Relaxed structures: amorphous SiO2/HfO2 with an oxide layer of 50% Pr and 50% Ta

Each slab has the added oxide between SiO2 below and HfO2 above. Learned potentials melted, quenched and relaxed it. DFT then relaxed only its middle, for up to 12 steps.

A slab (Hf24O112Pr4Si24Ta4), relaxed in r2SCAN:
168
Lattice="10.5 0 0 0 10.5 0 0 0 29" pbc="T T F"
O 1.002 2.716 5.044
O 2.104 0.169 5.107
O 2.278 7.878 5.066
O 9.487 4.816 5.162
O 1.642 5.239 5.173
O 3.65 2.209 5.309
O 10.461 9.365 5.369
Si 0.465 4.179 5.587
Si 1.547 9.244 5.648
Si 2.14 1.703 5.659
O 7.857 9.764 5.715
O 6.905 5.936 5.81
O 4.192 6.049 5.751
Si 2.596 6.413 5.771
O 9.032 7.354 5.752
O 5.622 3.816 5.908
Si 8.516 5.862 6.023
O 6.033 1.217 6.081
Si 9.152 8.893 6.181
Si 4.952 2.414 6.257
Si 5.515 5.344 6.424
Si 6.982 0.121 6.783
O 0.287 3.91 7.177
O 2.01 1.713 7.295
O 2.138 6.531 7.326
O 1.738 9.137 7.251
O 8.753 5.523 7.587
O 6.092 9.52 7.613
O 8.085 0.843 7.767
O 4.447 2.524 7.808
O 9.304 9.105 7.816
O 5.449 5.414 8.06
Si 2.284 7.912 8.148
O 3.814 0.083 8.175
Si 3.244 1.565 8.337
Si 9.769 4.477 8.277
O 3.886 8.082 8.397
Si 4.805 9.402 8.584
Si 8.926 10.345 8.784
O 8.74 3.381 8.902
Si 5.112 4.804 9.501
O 0.126 4.965 9.548
O 6.094 3.535 9.613
O 1.553 7.895 9.577
O 10.132 0.399 9.719
O 3.58 4.399 9.683
O 2.711 1.973 9.785
O 7.91 9.698 9.83
Si 7.635 3.465 10.065
O 5.332 9.329 10.112
O 7.695 2.002 10.736
Si 2.997 3.269 10.706
O 5.373 5.777 10.835
Si 6.787 9.124 10.778
O 7.792 4.906 10.878
O 7.202 7.603 11.123
Si 0.366 4.941 11.163
Si 1.382 7.813 11.204
Si 0.037 0.258 11.321
O 1.79 4.072 11.427
Si 6.861 6.066 11.515
O 0.442 6.514 11.542
O 0.57 9.218 11.626
O 4.146 2.817 11.751
O 1.108 1.283 11.876
Si 7.582 1.071 12.046
O 2.723 7.568 12.035
O 9.88 4.151 12.135
O 6.828 10.109 12.071
O 9.166 0.7 12.255
O 6.572 1.97 12.969
Si 4.996 2.48 13.107
O 6.698 6.09 13.125
Pr 4.087 6.13 13.283
Pr 0.313 2.64 13.523
O 4.983 8.499 13.56
O 9.359 8.451 13.603
O 4.207 1.162 13.727
O 5.106 3.902 13.833
O 2.426 4.517 14.203
Ta 3.955 9.83 14.292
O 0.063 0.492 14.544
O 2.209 9.138 14.522
Pr 7.295 8.166 14.554
Ta 0.21 9.224 14.561
O 8.505 2.708 14.968
O 7.376 10.446 15.004
Pr 6.967 4.633 15.194
O 5.121 6.331 15.611
O 0.941 6.204 15.788
O 0.736 3.137 15.927
O 8.386 6.536 15.874
O 4.707 9.876 15.92
Ta 7.574 1.449 15.968
Ta 1.909 4.591 15.952
O 6.045 2.624 16.08
O 9.867 8.967 16.225
Hf 9.898 6.34 17.137
O 3.442 4.303 17.154
O 8.967 1.217 17.401
O 8.895 4.424 17.453
Hf 4.99 6.554 17.581
O 6.304 8.159 17.65
O 6.443 0.884 17.721
O 3.864 1.158 17.748
O 6.146 4.731 17.718
O 3.678 8.16 17.652
O 1.003 1.079 17.805
Hf 4.97 2.861 17.916
O 0.866 4.735 17.87
Hf 10.303 2.895 17.955
O 0.7 7.998 17.994
Hf 4.87 9.844 18.005
Hf 10.383 9.89 17.995
O 8.742 6.57 18.874
Hf 7.635 4.665 19.121
O 3.588 6.198 19.101
O 8.739 9.74 19.116
Hf 2.299 7.986 19.236
Hf 2.446 1.141 19.27
Hf 7.675 1.096 19.271
Hf 2.327 4.665 19.312
Hf 7.46 8.069 19.314
O 8.791 2.836 19.399
O 3.548 2.972 19.439
O 3.476 9.849 19.479
O 6.273 2.825 19.561
O 0.997 2.854 19.671
O 6.313 6.374 19.709
O 6.233 9.842 19.73
O 1.009 9.867 19.728
O 1.173 6.324 19.867
O 2.191 1.106 21.38
O 7.438 1.102 21.367
O 2.194 4.604 21.386
O 7.441 4.609 21.37
O 2.191 8.099 21.379
O 7.439 8.101 21.374
O 4.911 1.094 21.568
O 10.167 1.104 21.569
O 4.917 4.597 21.576
O 10.168 4.601 21.573
O 4.915 8.095 21.574
O 10.166 8.102 21.567
Hf 6.027 2.846 21.851
Hf 0.784 2.853 21.868
Hf 6.034 6.347 21.862
Hf 0.785 6.352 21.864
Hf 6.029 9.847 21.857
Hf 0.782 9.851 21.859
Hf 3.447 1.094 22.964
Hf 8.694 1.101 22.953
Hf 3.45 4.594 22.97
Hf 8.694 4.601 22.956
Hf 3.447 8.093 22.965
Hf 8.697 8.101 22.956
O 2.155 2.846 23.343
O 7.402 2.853 23.319
O 2.155 6.353 23.341
O 7.404 6.352 23.335
O 2.155 9.851 23.331
O 7.403 9.857 23.326
O 4.599 2.841 23.387
O 9.842 2.85 23.389
O 4.598 6.343 23.392
O 9.844 6.353 23.383
O 4.598 9.844 23.39
O 9.844 9.851 23.382

A slab (Hf24O112Pr4Si24Ta4), relaxed in r2SCAN:
168
Lattice="10.5 0 0 0 10.5 0 0 0 30" pbc="T T F"
O 3.56 4.599 5.439
O 1.228 3.155 5.642
O 6.222 5.467 5.693
O 5.62 2.829 5.765
O 1.014 5.761 5.792
O 0.452 0.403 6.036
O 6.392 0.08 6.15
Si 5.069 4.354 6.085
Si 2.032 4.522 6.091
O 8.871 6.285 6.107
O 6.923 8.059 6.214
O 0.21 8.219 6.297
Si 7.275 6.494 6.448
Si 0.953 1.858 6.603
Si 10.4 6.647 6.593
Si 6.131 1.59 6.717
Si 7.186 9.444 7.029
Si 10.399 9.663 6.969
O 8.786 9.761 7.139
O 2.431 1.623 7.212
O 7.603 1.926 7.276
O 10.278 2.245 7.657
O 4.848 4.446 7.692
O 2.263 4.556 7.703
O 5.017 1.381 7.87
O 8.531 4.134 8.032
O 7.056 6.276 8.04
Si 8.781 2.547 8.164
O 0.083 6.417 8.203
Si 3.51 1.493 8.404
O 0.661 9.747 8.415
O 6.623 9.384 8.564
Si 3.548 4.322 8.661
Si 7.683 5.137 8.97
O 3.064 0.186 9.214
O 3.448 2.837 9.309
Si 10.415 5.64 9.642
Si 1.504 10.455 9.616
O 8.664 2.126 9.737
O 0.357 4.051 9.849
O 6.51 4.497 9.874
O 3.515 5.336 9.907
O 8.824 5.722 9.98
O 1.025 1.457 10.086
Si 6.437 9.493 10.171
O 6.877 0.498 10.607
O 0.817 6.448 10.696
O 1.429 9.385 10.791
O 4.937 9.43 10.811
Si 0.955 2.907 10.852
O 7.245 8.259 10.886
Si 7.872 1.659 11.087
Si 3.347 4.741 11.41
O 2.343 3.483 11.481
Si 6.364 4.377 11.493
O 7.18 2.978 11.801
O 4.794 4.239 11.909
O 6.769 5.819 12.117
O 8.828 0.862 12.162
O 0.141 2.614 12.219
Si 1.108 6.37 12.29
Si 7.016 7.438 12.308
O 2.731 5.865 12.429
Si 1.589 9.28 12.388
Si 4.694 9.469 12.434
O 3.145 9.168 12.771
O 0.957 7.877 12.88
O 0.762 0.05 12.964
Si 10.194 1.292 13.008
O 5.71 8.267 12.964
O 4.933 0.425 13.123
O 0.191 5.387 13.092
O 8.25 7.6 13.294
Pr 8.335 9.686 14.411
O 9.758 1.392 14.526
O 5.58 3.355 14.519
Ta 4.983 1.474 14.788
O 6.802 0.866 14.939
Pr 3.34 4.731 14.974
Pr 9.738 6.21 15
O 3.152 2.227 15.256
O 9.985 8.435 15.421
O 7.523 5.723 15.74
O 1.411 5.598 15.843
O 4.574 0.061 16.048
O 6.961 8.837 16.057
Ta 6.576 3.946 16.196
O 8.351 3.238 16.273
O 5.103 5.339 16.336
Hf 9.695 1.807 16.597
O 5.632 2.241 16.648
O 0.678 3.225 16.566
O 4.541 7.888 16.56
O 2.08 8.963 16.708
O 8.78 0.006 16.773
O 0.92 0.671 16.85
Hf 6.473 7.106 16.876
Hf 6.663 0.274 16.987
Ta 2.253 2.077 17.105
O 3.143 3.955 17.127
Hf 0.177 9.052 17.134
Ta 3.782 9.294 17.41
O 0.183 7.006 17.72
Hf 1.171 4.952 17.759
O 6.558 4.204 18.129
O 3.214 0.949 18.287
O 7.887 7.21 18.413
O 5.557 9.777 18.378
Hf 4.461 4.824 18.469
O 7.016 1.385 18.64
O 5.428 6.631 18.573
O 9.677 1.817 18.729
O 1.74 2.955 18.817
O 2.697 5.836 18.782
O 9.906 4.882 18.889
O 3.194 8.734 19.2
O 10.111 9.135 19.171
Hf 9.673 6.844 19.488
Pr 8.169 3.375 19.664
O 4.266 3.462 19.851
Hf 6.317 0.218 20.095
Hf 9.909 0.389 20.075
Hf 2.972 1.989 20.179
Hf 6.53 7.185 20.194
Hf 2.819 7.203 20.279
O 7.198 8.993 20.312
O 0.926 6.614 20.649
O 1.171 0.923 20.737
O 8.075 5.997 20.702
O 4.509 0.781 20.768
O 8.141 1.016 20.819
O 4.601 6.381 20.811
O 2.813 2.306 22.401
O 6.316 2.309 22.398
O 9.807 2.312 22.402
O 2.829 7.555 22.394
O 6.323 7.559 22.394
O 9.815 7.56 22.4
O 2.822 5.028 22.593
O 6.322 5.03 22.596
O 9.821 5.034 22.603
O 2.818 10.28 22.59
O 6.322 10.283 22.589
O 9.82 10.282 22.592
Hf 1.069 0.896 22.883
Hf 4.57 0.897 22.878
Hf 8.07 0.901 22.881
Hf 1.074 6.143 22.883
Hf 4.573 6.146 22.88
Hf 8.07 6.149 22.886
Hf 2.819 3.56 23.986
Hf 6.318 3.56 23.986
Hf 9.817 3.561 23.99
Hf 2.824 8.808 23.979
Hf 6.323 8.811 23.978
Hf 9.821 8.813 23.983
O 1.063 2.264 24.356
O 4.569 2.266 24.353
O 8.063 2.268 24.358
O 1.073 4.706 24.416
O 4.567 4.709 24.411
O 8.068 4.711 24.415
O 1.079 7.514 24.35
O 4.577 7.517 24.351
O 8.067 7.519 24.358
O 1.071 9.955 24.409
O 4.571 9.959 24.403
O 8.073 9.962 24.406

A slab (Hf24O112Pr4Si24Ta4), relaxed in r2SCAN:
168
Lattice="10.5 0 0 0 10.5 0 0 0 30" pbc="T T F"
O 8.038 7.598 5.478
O 9.515 9.741 5.5
O 1.297 8.131 5.563
O 1.598 0.231 5.728
O 1.614 5.299 5.681
O 8.597 4.931 5.863
O 2.584 2.646 5.977
O 6.602 9.758 5.957
Si 8.099 9.102 6.108
Si 0.568 9.525 6.061
O 4.185 0.449 6.439
Si 8.619 6.443 6.442
Si 1.216 6.733 6.404
O 0.085 3.268 6.475
Si 1.607 3.85 6.485
Si 2.69 1.112 6.56
O 10.165 6.702 6.843
Si 9.147 3.828 6.939
O 7.977 2.748 7.105
Si 5.559 10.349 7.096
O 2.138 6.81 7.739
O 8.351 9.051 7.719
O 0.426 9.484 7.687
O 6.371 1.012 7.844
O 7.773 6.522 7.815
O 2.039 4.202 8.004
O 2.243 1.185 8.13
O 9.152 0.88 8.305
Si 7.746 1.691 8.3
O 5.19 9.317 8.328
O 9.245 4.48 8.447
Si 9.56 9.828 8.475
Si 2.451 5.575 8.752
Si 8.066 5.465 8.995
O 4.051 5.562 8.997
O 6.657 4.666 9.074
O 4.407 3.027 9.272
Si 3.264 1.77 9.382
Si 5.111 4.495 9.622
O 7.477 2.185 9.829
O 4.073 0.482 9.924
Si 4.869 9.555 9.927
O 9.547 9.426 10.029
O 1.584 5.76 10.088
O 8.643 6.259 10.234
O 2.193 2.256 10.464
O 3.816 8.485 10.688
O 6.223 9.499 10.779
O 5.392 4.966 11.198
O 1.315 9.075 11.154
Si 7.035 2.229 11.369
Si 10.259 9.265 11.473
O 5.456 2.091 11.689
Si 1.521 5.54 11.69
Si 9.102 6.343 11.753
Si 2.639 8.423 11.799
Si 2.109 2.664 12.027
O 7.514 3.674 12.016
O 2.431 4.282 12.093
O 10.409 5.444 12.059
O 9.52 7.872 12.114
O 7.757 1.193 12.321
O 2.146 6.916 12.332
Si 6.534 4.939 12.366
O 0.679 2.441 12.597
O 7.686 6.126 12.55
O 9.803 10.245 12.609
Pr 7.398 9.486 12.682
O 3.188 1.782 12.868
Si 4.757 1.498 13.041
O 2.93 9.123 13.229
O 5.199 10.464 13.344
Pr 9.39 2.084 13.755
O 5.785 4.93 13.784
O 5.23 2.381 14.323
O 1.128 5.1 14.507
O 6.217 8.164 14.529
Ta 4.423 8.919 14.575
Pr 1.191 7.507 14.984
O 8.921 0.436 15.152
O 3.415 7.486 15.216
O 8.394 3.608 15.279
Ta 5.255 3.947 15.359
O 3.466 4.111 15.819
O 8.674 6.232 16.037
Ta 1.581 4.375 16.108
O 4.438 9.902 16.052
Hf 7.198 7.449 16.232
O 0.615 2.794 16.36
O 6.173 5.599 16.385
O 0.083 9.226 16.456
Si 9.223 10.167 16.492
O 6.247 3.099 16.684
Ta 7.99 4.54 16.75
O 7.869 9.251 16.708
O 1.013 6.078 16.787
O 9.516 0.542 17.899
O 9.478 4.38 18.01
Pr 5.493 9.699 18.197
O 4.245 1.169 18.335
O 1.624 4.178 18.341
O 6.972 7.4 18.252
O 4.377 7.564 18.381
O 1.527 0.739 18.48
O 6.917 1.047 18.469
Hf 0.444 2.422 18.465
O 4.408 4.312 18.48
O 9.651 7.733 18.522
O 7.013 4.378 18.577
O 1.659 7.823 18.556
Hf 0.407 9.443 18.731
Hf 5.574 2.584 18.815
Hf 0.394 6.145 18.762
Hf 5.487 5.994 18.895
O 9.408 2.461 19.813
Hf 8.178 0.729 19.942
Hf 2.999 0.844 19.956
Hf 2.988 4.255 19.998
Hf 3.087 7.837 19.98
Hf 8.21 7.785 19.965
O 4.077 9.614 20.043
Hf 8.342 4.227 20.062
O 9.425 9.613 20.118
O 9.392 5.925 20.196
O 1.574 2.569 20.326
O 6.932 9.472 20.321
O 4.157 2.588 20.366
O 1.597 5.964 20.386
O 4.115 6.011 20.373
O 1.603 9.549 20.441
O 6.896 2.589 20.477
O 6.846 6.098 20.466
O 2.754 0.789 22.089
O 8.005 0.789 22.093
O 2.752 4.289 22.091
O 8.004 4.288 22.095
O 2.755 7.789 22.088
O 8.006 7.788 22.094
O 0.226 0.789 22.282
O 5.477 0.789 22.286
O 0.225 4.29 22.286
O 5.475 4.287 22.285
O 0.226 7.789 22.285
O 5.479 7.788 22.285
Hf 1.34 2.54 22.573
Hf 6.592 2.539 22.578
Hf 1.34 6.04 22.572
Hf 6.591 6.037 22.576
Hf 1.342 9.539 22.57
Hf 6.593 9.538 22.575
Hf 4.005 0.787 23.675
Hf 9.257 0.787 23.676
Hf 4.004 4.286 23.676
Hf 9.255 4.288 23.679
Hf 4.005 7.787 23.672
Hf 9.256 7.788 23.678
O 2.709 2.54 24.047
O 2.708 6.043 24.046
O 2.71 9.542 24.045
O 5.151 2.538 24.102
O 7.961 2.541 24.053
O 10.403 2.537 24.099
O 5.15 6.036 24.098
O 7.959 6.04 24.052
O 10.402 6.039 24.1
O 5.152 9.537 24.098
O 7.96 9.541 24.051
O 10.403 9.539 24.098

A slab (Hf24O112Pr4Si24Ta4), relaxed in r2SCAN:
168
Lattice="10.5 0 0 0 10.5 0 0 0 30" pbc="T T F"
O 3.55 8.438 5.389
O 6.117 7.909 5.451
O 8.722 7.001 5.622
O 0.806 8.001 5.584
O 2.307 5.9 5.83
O 5.354 0.035 6.048
Si 2.321 7.546 6.011
O 6.654 5.325 6.092
Si 4.986 8.916 6.076
Si 7.18 6.887 6.181
O 6.625 2.439 6.453
Si 10.06 7.42 6.488
O 7.717 10.283 6.917
Si 6.469 0.862 6.973
O 0.992 3.598 7.024
Si 6.401 3.985 7.034
Si 1.484 5.181 7.079
O 0.138 6.085 7.249
O 9.618 8.591 7.54
O 4.889 4.062 7.604
O 2.421 7.739 7.626
O 7.299 7.582 7.667
O 4.834 8.659 7.682
Si 8.091 9.01 7.904
O 7.447 4.266 8.233
O 2.571 5.163 8.305
Si 1.266 2.675 8.359
O 0.709 1.144 8.472
Si 3.432 8.661 8.476
O 2.777 10.134 8.469
O 6.251 1.048 8.598
O 2.889 2.609 8.55
Si 3.678 4.028 8.67
Si 1.393 10.426 9.295
O 7.945 9.612 9.394
O 0.565 9.033 9.534
Si 7.2 4.969 9.713
O 0.921 3.355 9.807
O 5.555 5.327 9.845
Si 6.981 0.326 9.917
O 3.661 8.095 9.944
O 8.096 6.217 10.074
O 3.448 4.261 10.333
O 7.277 3.783 10.813
O 5.963 9.949 10.841
O 1.456 0.165 10.941
O 7.784 1.315 10.918
Si 1.942 3.815 10.988
Si 0.625 9.199 11.195
Si 4.893 5.349 11.352
Si 3.246 7.88 11.486
O 1.039 4.925 11.739
Si 7.975 2.711 11.776
O 3.651 6.344 11.807
O 1.69 8.103 11.785
O 9.543 3.152 11.928
O 4.567 1.179 12.047
Pr 8.075 7.447 11.985
O 9.753 9.061 11.953
O 2.514 2.793 12.134
Si 5.153 10.175 12.225
O 4.862 3.965 12.315
O 6.07 6.072 12.257
O 4.069 8.983 12.355
Si 4.045 2.578 12.635
Si 10.176 4.512 12.557
O 9.185 5.695 12.886
O 7.371 2.693 13.289
O 6.109 10.003 13.524
O 0.329 4.038 14.023
O 4.42 2.479 14.228
Pr 5.621 5.3 14.343
O 6.832 7.498 14.403
O 1.26 6.878 14.694
O 3.158 4.697 14.786
O 1 9.637 14.781
O 2.045 1.637 14.852
O 9.856 1.288 15.121
Ta 1.302 5.055 15.201
Si 0.797 0.692 15.345
Ta 6.173 9.083 15.262
Pr 7.935 2.273 15.433
Si 0.618 8.183 15.458
O 4.347 8.97 15.578
O 9.551 7.882 15.665
Ta 3.369 2.699 15.796
O 6.822 0.212 16.085
O 7.263 4.911 16.107
O 4.993 3.729 16.577
O 1.951 3.759 16.634
O 10.387 5.093 16.58
Hf 8.342 6.592 16.658
O 1.233 0.516 16.916
O 3.872 1.194 16.895
O 6.724 7.882 16.875
O 1.485 8.23 16.861
Hf 3.019 9.755 16.944
Ta 5.978 4.385 18.075
O 7.322 2.959 18.233
Hf 0.679 4.206 18.332
O 9.52 6.829 18.294
O 4.526 9.281 18.261
Pr 5.988 0.902 18.402
O 9.938 2.499 18.351
O 7.244 5.959 18.509
O 4.75 5.893 18.669
O 1.698 6.059 18.749
O 10.035 9.679 18.664
O 1.942 2.623 18.833
O 2.091 9.675 18.804
Hf 6.044 7.795 18.91
Hf 0.654 7.953 18.941
O 7.176 9.5 18.886
Hf 0.69 0.914 18.963
O 4.919 3.284 19.207
O 9.925 4.511 19.931
Hf 8.594 2.711 20.05
Hf 3.235 6.191 20.095
O 4.505 0.793 20.152
Hf 3.344 2.51 20.231
Hf 8.647 6.128 20.151
Hf 3.506 9.577 20.226
Hf 8.682 9.694 20.182
O 9.809 0.988 20.425
O 4.581 7.846 20.361
O 7.347 1.064 20.501
O 9.847 7.883 20.511
O 7.431 4.385 20.639
O 7.27 7.701 20.588
O 2.053 7.863 20.581
O 2.031 0.853 20.661
O 2.531 4.388 20.664
O 3.267 2.641 22.286
O 8.516 2.638 22.284
O 3.268 6.13 22.284
O 8.517 6.135 22.284
O 3.27 9.63 22.28
O 8.523 9.632 22.283
O 0.737 2.633 22.475
O 5.988 2.635 22.478
O 0.738 6.132 22.475
O 5.989 6.133 22.48
O 0.743 9.633 22.482
O 5.993 9.631 22.472
Hf 1.854 0.885 22.765
Hf 7.106 0.885 22.76
Hf 1.858 4.384 22.766
Hf 7.106 4.384 22.766
Hf 1.857 7.882 22.762
Hf 7.109 7.882 22.766
Hf 4.519 2.633 23.871
Hf 9.768 2.634 23.869
Hf 4.52 6.131 23.872
Hf 9.771 6.133 23.869
Hf 4.522 9.631 23.864
Hf 9.77 9.632 23.871
O 3.223 0.886 24.235
O 8.471 0.887 24.237
O 3.224 4.39 24.245
O 8.475 4.39 24.242
O 3.227 7.884 24.234
O 8.477 7.885 24.241
O 0.413 0.885 24.294
O 5.664 0.88 24.285
O 0.418 4.381 24.292
O 5.668 4.38 24.296
O 0.419 7.881 24.292
O 5.669 7.885 24.292

A slab (Hf24O112Pr4Si24Ta4), relaxed in r2SCAN:
168
Lattice="10.5 0 0 0 10.5 0 0 0 30" pbc="T T F"
O 10.174 3.996 5.392
O 0.719 6.55 5.46
O 10.313 9.225 5.552
O 7.575 3.194 5.694
O 9.475 1.37 5.783
O 2.319 4.42 5.77
O 6.128 1.006 5.87
O 4.923 3.544 6.044
Si 0.816 5 6.024
Si 9.132 2.937 6.1
Si 0.765 8.012 6.163
O 2.261 8.677 6.223
O 4.152 6.164 6.312
Si 10.264 0.127 6.437
Si 6.217 2.586 6.371
O 5.412 8.695 6.446
Si 3.755 4.588 6.543
O 3.888 0.28 6.623
O 1.303 0.606 6.653
Si 5.433 10.312 6.764
Si 2.505 10.096 7.025
Si 4.936 7.294 7.189
O 0.504 5.069 7.622
O 6.242 6.45 7.636
O 9.269 3.171 7.704
O 0.287 7.834 7.708
O 9.679 10.195 7.899
O 6.409 2.52 7.996
O 3.454 4.271 8.107
O 8.171 8.088 8.057
O 6.099 10.469 8.247
Si 9.75 4.507 8.489
O 4.032 7.667 8.493
Si 9.619 8.668 8.457
O 8.523 5.543 8.616
Si 7.463 6.754 8.629
O 2.544 9.824 8.618
Si 6.594 1.3 9.057
O 8.134 1.313 9.527
Si 3.258 8.684 9.505
Si 3.389 3.996 9.71
O 2.182 2.872 9.988
O 10.337 4.249 9.952
O 9.77 8.662 10.035
O 6.948 6.85 10.172
O 5.689 1.365 10.398
O 2.036 8.063 10.366
O 4.836 3.682 10.457
O 2.818 5.316 10.481
O 4.301 9.316 10.561
Si 0.769 3.214 10.778
Si 8.661 1.545 11.044
O 10.213 2.031 11.106
Si 5.795 2.665 11.371
Si 9.384 9.088 11.537
O 7.517 2.643 11.64
O 8.716 0.049 11.665
Si 6.973 7.147 11.767
Si 1.653 8.113 11.943
Si 2.197 5.299 11.985
O 1.257 3.974 12.136
O 8.271 8.066 12.071
O 5.555 7.772 12.216
Si 4.508 9.02 12.158
O 1.286 6.58 12.318
O 0.319 8.988 12.317
O 2.996 8.6 12.718
O 7.151 5.841 12.76
O 5.331 2.712 12.905
O 3.452 5.278 13.008
O 5.003 10.234 13.036
O 1.489 1.111 13.419
O 8.898 1.429 13.896
Pr 3.753 1.291 14.106
Pr 7.288 2.926 14.441
Si 7.112 6.108 14.395
Ta 0.086 1.118 14.584
O 7.363 7.658 14.666
O 2.998 3.482 14.911
Ta 3.732 5.219 14.867
O 5.611 5.542 14.878
O 8.1 5.092 15.167
O 2.536 6.54 15.27
O 0.173 2.659 15.628
O 5.577 1.848 15.754
O 0.094 10.157 15.784
O 2.495 1.136 16.142
Hf 7.467 8.888 16.21
Hf 1.815 3.166 16.6
O 7.566 0.332 16.673
O 5.816 8.477 16.925
O 0.668 4.886 16.966
O 3.378 4.856 17.004
O 7.588 3.121 17.058
O 2.347 8.445 17.124
Hf 1.916 6.418 17.241
O 8.91 7.943 17.219
Hf 1.542 10.238 17.216
Ta 6.47 1.685 17.427
Pr 8.867 5.097 17.657
O 1.639 2.184 18.326
O 4.997 2.864 18.334
Pr 4.319 8.437 18.623
O 5.397 0.2 18.652
O 5.713 6.339 18.71
O 0.481 6.974 18.701
O 0.26 9.886 18.787
O 2.829 10.393 18.896
Hf 4.408 4.757 18.975
Ta 9.401 8.357 19.03
O 9.816 3.469 19.063
O 2.924 6.293 19.068
Hf 3.718 1.647 19.459
O 7.369 1.56 19.456
O 8.051 9.498 19.526
O 8.441 6.818 19.563
O 2.989 3.633 19.815
O 7.491 4.561 20.005
Hf 1.039 3.045 20.183
Hf 8.444 2.904 20.342
Hf 6.457 10.394 20.362
Hf 6.653 6.388 20.453
Hf 1.443 6.763 20.499
Hf 1.433 10.067 20.494
O 2.537 8.455 20.58
O 5.709 8.455 20.674
O 2.171 1.408 20.83
O 10.469 8.361 20.837
O 5.047 1.315 20.904
O 10.107 1.632 20.873
O 0.569 4.949 20.885
O 5.082 5.111 20.86
O 3.498 3.2 22.47
O 8.749 3.202 22.475
O 3.49 6.685 22.473
O 8.74 6.686 22.475
O 3.497 10.189 22.472
O 8.749 10.189 22.473
O 0.773 3.191 22.665
O 6.024 3.195 22.667
O 0.766 6.688 22.669
O 6.016 6.694 22.674
O 0.773 10.186 22.661
O 6.019 10.19 22.668
Hf 4.908 1.444 22.956
Hf 10.159 1.438 22.955
Hf 4.903 4.942 22.96
Hf 10.149 4.938 22.96
Hf 4.903 8.441 22.96
Hf 10.155 8.437 22.957
Hf 2.24 3.19 24.052
Hf 7.491 3.194 24.057
Hf 2.235 6.686 24.056
Hf 7.486 6.691 24.06
Hf 2.239 10.186 24.052
Hf 7.489 10.191 24.054
O 3.531 1.442 24.421
O 8.782 1.443 24.421
O 3.527 4.94 24.431
O 8.777 4.942 24.436
O 3.527 8.439 24.427
O 8.779 8.439 24.426
O 1.092 1.436 24.48
O 6.343 1.442 24.483
O 1.085 4.938 24.486
O 6.335 4.942 24.489
O 1.088 8.439 24.485
O 6.338 8.446 24.49
